Relaxed structures: Fm-3m AgBr(100) on Cmc21 BaZnF4(010)

6 cells of AgBr(100) on 4 of BaZnF4(010), with [001] along [001]; the film is strained by +0.4% and −2.1% in the plane and +1.1% along its normal. The learned potential PET-MAD placed the film on the substrate, for up to three pairs of terminations. DFT then relaxed up to 6 Å on each side of the interface, with the rest of the substrate held and the rest of the film rigid, and the same atoms of each slab alone.

The interface (48 Ag, 24 Ba, 48 Br, 96 F and 24 Zn atoms), relaxed in r2SCAN+rVV10:
240
Lattice="0 5.7647 0 -16.8513 0 0 0 0 56" pbc="T T F"
F -14.747 4.337 6.513
F -10.534 4.337 6.513
F -6.321 4.337 6.513
F -2.108 4.337 6.513
F -14.745 1.526 6.941
F -10.532 1.526 6.941
F -6.319 1.526 6.941
F -2.107 1.526 6.941
Ba -12.641 2.943 7.454
Ba -8.428 2.943 7.454
Ba -4.216 2.943 7.454
Ba -0.003 2.943 7.454
Zn -14.745 5.641 7.952
Zn -10.532 5.641 7.952
Zn -6.32 5.641 7.952
Zn -2.107 5.641 7.952
F -12.638 5.594 8.207
F -8.425 5.594 8.207
F -4.212 5.594 8.207
F 0.001 5.594 8.207
F -14.744 3.821 9.038
F -10.531 3.821 9.038
F -6.318 3.821 9.038
F -2.105 3.821 9.038
F -14.744 0.862 9.701
F -10.531 0.862 9.701
F -6.318 0.862 9.701
F -2.105 0.862 9.701
F -12.637 2.649 10.441
F -8.425 2.649 10.441
F -4.212 2.649 10.441
F 0.001 2.649 10.441
Zn -14.745 2.677 10.636
Zn -10.532 2.677 10.636
Zn -6.319 2.677 10.636
Zn -2.106 2.677 10.636
Ba -12.639 5.754 11.417
Ba -8.426 5.754 11.417
Ba -4.213 5.754 11.417
Ba 0 5.754 11.417
F -14.745 4.236 11.806
F -10.532 4.236 11.806
F -6.319 4.236 11.806
F -2.106 4.236 11.806
F -14.745 1.475 12.21
F -10.532 1.475 12.21
F -6.319 1.475 12.21
F -2.106 1.475 12.21
F -12.639 4.358 13.637
F -8.426 4.358 13.637
F -4.213 4.358 13.637
F 0 4.358 13.637
F -12.639 1.354 14.042
F -8.426 1.354 14.042
F -4.213 1.354 14.042
F 0 1.354 14.042
Ba -14.745 2.872 14.431
Ba -10.532 2.872 14.431
Ba -6.319 2.872 14.431
Ba -2.106 2.872 14.431
Zn -12.639 5.557 15.224
Zn -8.426 5.557 15.224
Zn -4.213 5.557 15.224
Zn 0 5.557 15.224
F -14.745 5.519 15.397
F -10.532 5.519 15.397
F -6.319 5.519 15.397
F -2.106 5.519 15.397
F -12.639 3.696 16.106
F -8.426 3.696 16.106
F -4.213 3.696 16.106
F 0 3.696 16.106
F -12.639 0.813 16.905
F -8.426 0.813 16.905
F -4.213 0.813 16.905
F 0 0.813 16.905
F -14.745 2.636 17.614
F -10.532 2.636 17.614
F -6.319 2.636 17.614
F -2.106 2.636 17.614
Zn -12.639 2.674 17.787
Zn -8.426 2.674 17.787
Zn -4.213 2.674 17.787
Zn 0 2.674 17.787
Ba -14.745 5.754 18.58
Ba -10.532 5.754 18.58
Ba -6.319 5.754 18.58
Ba -2.106 5.754 18.58
F -12.639 4.236 18.969
F -8.426 4.236 18.969
F -4.213 4.236 18.969
F 0 4.236 18.969
F -12.639 1.475 19.373
F -8.426 1.475 19.373
F -4.213 1.475 19.373
F 0 1.475 19.373
F -14.745 4.358 20.801
F -10.532 4.358 20.801
F -6.319 4.358 20.801
F -2.106 4.358 20.801
F -14.745 1.354 21.205
F -10.532 1.354 21.205
F -6.319 1.354 21.205
F -2.106 1.354 21.205
Ba -12.638 2.857 21.632
Ba -8.424 2.864 21.613
Ba -4.216 2.864 21.612
Ba -0.002 2.856 21.633
Zn -14.745 5.561 22.349
Zn -10.5 5.556 22.372
Zn -6.32 5.559 22.393
Zn -2.138 5.556 22.372
F -12.619 5.535 22.563
F -8.412 5.522 22.579
F -4.226 5.522 22.581
F -0.019 5.537 22.563
F -10.55 3.736 23.31
F -6.319 3.693 23.252
F -2.086 3.738 23.31
F -14.746 3.841 23.405
F -14.744 0.994 23.897
F -10.499 0.916 23.991
F -6.32 0.916 24.029
F -2.14 0.916 23.989
F -16.823 2.728 24.773
F -12.666 2.732 24.774
F -8.446 2.666 24.836
F -4.193 2.668 24.834
Zn -10.562 2.721 25.039
Zn -2.077 2.721 25.04
Zn -6.32 2.757 24.999
Zn -14.745 2.686 25.093
Ba -16.831 5.66 25.453
Ba -12.66 5.657 25.452
Ba -8.44 0.127 25.713
Ba -4.2 0.125 25.707
F -6.32 4.456 25.91
F -10.464 4.367 26.048
F -2.174 4.369 26.048
F -14.746 4.261 26.228
F -14.743 1.239 26.392
F -10.807 1.448 26.495
F -1.835 1.447 26.498
F -6.318 1.57 26.561
Ag -11.935 2.138 28.874
Ag -0.714 2.139 28.875
Br -11.966 5.011 28.871
Br -0.682 5.013 28.872
Br -9.081 2.051 28.956
Br -3.568 2.052 28.953
Ag -6.324 2.183 29.007
Br -6.325 5.009 29.028
Ag -14.749 5.174 29.001
Br -14.751 2.258 29.193
Ag -9.18 4.876 29.221
Ag -3.465 4.878 29.221
Ag -9.124 2.137 31.874
Ag -3.538 2.137 31.872
Br -11.894 2.155 31.858
Br -6.33 2.162 31.93
Br -0.767 2.155 31.859
Ag -11.982 5.032 31.852
Ag -0.681 5.031 31.853
Br -14.756 5.107 31.938
Ag -6.332 5.055 31.9
Ag -14.756 2.239 31.961
Br -9.164 5.025 31.965
Br -3.499 5.025 31.964
Br -14.759 2.159 34.803
Ag -11.95 2.159 34.803
Br -9.142 2.159 34.803
Ag -6.333 2.159 34.803
Br -3.525 2.159 34.803
Ag -0.716 2.159 34.803
Ag -14.759 5.041 34.803
Br -11.95 5.041 34.803
Ag -9.142 5.041 34.803
Br -6.333 5.041 34.803
Ag -3.525 5.041 34.803
Br -0.716 5.041 34.803
Ag -14.759 2.159 37.705
Br -11.95 2.159 37.705
Ag -9.142 2.159 37.705
Br -6.333 2.159 37.705
Ag -3.525 2.159 37.705
Br -0.716 2.159 37.705
Br -14.759 5.041 37.705
Ag -11.95 5.041 37.705
Br -9.142 5.041 37.705
Ag -6.333 5.041 37.705
Br -3.525 5.041 37.705
Ag -0.716 5.041 37.705
Br -14.759 2.159 40.608
Ag -11.95 2.159 40.608
Br -9.142 2.159 40.608
Ag -6.333 2.159 40.608
Br -3.525 2.159 40.608
Ag -0.716 2.159 40.608
Ag -14.759 5.041 40.608
Br -11.95 5.041 40.608
Ag -9.142 5.041 40.608
Br -6.333 5.041 40.608
Ag -3.525 5.041 40.608
Br -0.716 5.041 40.608
Ag -14.759 2.159 43.511
Br -11.95 2.159 43.511
Ag -9.142 2.159 43.511
Br -6.333 2.159 43.511
Ag -3.525 2.159 43.511
Br -0.716 2.159 43.511
Br -14.759 5.041 43.511
Ag -11.95 5.041 43.511
Br -9.142 5.041 43.511
Ag -6.333 5.041 43.511
Br -3.525 5.041 43.511
Ag -0.716 5.041 43.511
Br -14.752 2.162 46.354
Br -9.135 2.162 46.354
Br -3.518 2.162 46.354
Br -11.944 5.044 46.354
Br -6.327 5.044 46.354
Br -0.71 5.044 46.354
Ag -11.946 2.16 46.609
Ag -6.329 2.16 46.609
Ag -0.712 2.16 46.609
Ag -14.755 5.043 46.609
Ag -9.138 5.043 46.609
Ag -3.521 5.043 46.609
Ag -14.751 2.165 49.143
Ag -9.134 2.165 49.143
Ag -3.517 2.165 49.143
Ag -11.943 5.047 49.143
Ag -6.326 5.047 49.143
Ag -0.709 5.047 49.143
Br -11.942 2.168 49.48
Br -6.325 2.168 49.48
Br -0.708 2.168 49.48
Br -14.751 5.05 49.48
Br -9.133 5.05 49.48
Br -3.516 5.05 49.48

The strained slab of Fm-3m AgBr(100) alone (48 Ag and 48 Br atoms), relaxed in r2SCAN+rVV10:
96
Lattice="0 5.7647 0 -16.8513 0 0 0 0 34.56" pbc="T T F"
Br -14.808 1.62 7.009
Br -9.192 1.625 6.999
Br -3.576 1.633 7.022
Br -12 4.503 7.005
Br -6.382 4.507 7
Br -0.765 4.503 7
Ag -12.004 1.492 7.406
Ag -6.391 1.5 7.4
Ag -0.773 1.494 7.401
Ag -14.813 4.377 7.401
Ag -9.197 4.383 7.396
Ag -3.579 4.404 7.383
Ag -9.137 2.207 9.848
Ag -6.328 5.089 9.842
Ag -0.713 5.082 9.847
Ag -14.753 2.204 9.851
Ag -3.522 2.185 9.878
Ag -11.948 5.088 9.855
Br -11.945 2.178 10.096
Br -6.334 2.176 10.095
Br -0.71 2.172 10.094
Br -3.522 5.044 10.093
Br -14.757 5.058 10.096
Br -9.139 5.061 10.092
Br -14.764 2.153 12.938
Ag -11.956 2.153 12.938
Br -9.147 2.153 12.938
Ag -6.339 2.153 12.938
Br -3.53 2.153 12.938
Ag -0.722 2.153 12.938
Ag -14.764 5.035 12.938
Br -11.956 5.035 12.938
Ag -9.147 5.035 12.938
Br -6.339 5.035 12.938
Ag -3.53 5.035 12.938
Br -0.722 5.035 12.938
Ag -14.764 2.153 15.84
Br -11.956 2.153 15.84
Ag -9.147 2.153 15.84
Br -6.339 2.153 15.84
Ag -3.53 2.153 15.84
Br -0.722 2.153 15.84
Br -14.764 5.035 15.84
Ag -11.956 5.035 15.84
Br -9.147 5.035 15.84
Ag -6.339 5.035 15.84
Br -3.53 5.035 15.84
Ag -0.722 5.035 15.84
Br -14.764 2.153 18.743
Ag -11.956 2.153 18.743
Br -9.147 2.153 18.743
Ag -6.339 2.153 18.743
Br -3.53 2.153 18.743
Ag -0.722 2.153 18.743
Ag -14.764 5.035 18.743
Br -11.956 5.035 18.743
Ag -9.147 5.035 18.743
Br -6.339 5.035 18.743
Ag -3.53 5.035 18.743
Br -0.722 5.035 18.743
Ag -14.764 2.153 21.646
Br -11.956 2.153 21.646
Ag -9.147 2.153 21.646
Br -6.339 2.153 21.646
Ag -3.53 2.153 21.646
Br -0.722 2.153 21.646
Br -14.764 5.035 21.646
Ag -11.956 5.035 21.646
Br -9.147 5.035 21.646
Ag -6.339 5.035 21.646
Br -3.53 5.035 21.646
Ag -0.722 5.035 21.646
Br -14.758 2.156 24.489
Br -9.141 2.156 24.489
Br -3.524 2.156 24.489
Br -11.949 5.038 24.489
Br -6.332 5.038 24.489
Br -0.715 5.038 24.489
Ag -11.952 2.155 24.744
Ag -6.335 2.155 24.744
Ag -0.718 2.155 24.744
Ag -14.76 5.037 24.744
Ag -9.143 5.037 24.744
Ag -3.526 5.037 24.744
Ag -14.757 2.159 27.278
Ag -9.14 2.159 27.278
Ag -3.523 2.159 27.278
Ag -11.948 5.041 27.278
Ag -6.331 5.041 27.278
Ag -0.714 5.041 27.278
Br -11.947 2.162 27.615
Br -6.33 2.162 27.615
Br -0.713 2.162 27.615
Br -14.756 5.044 27.615
Br -9.139 5.044 27.615
Br -3.522 5.044 27.615
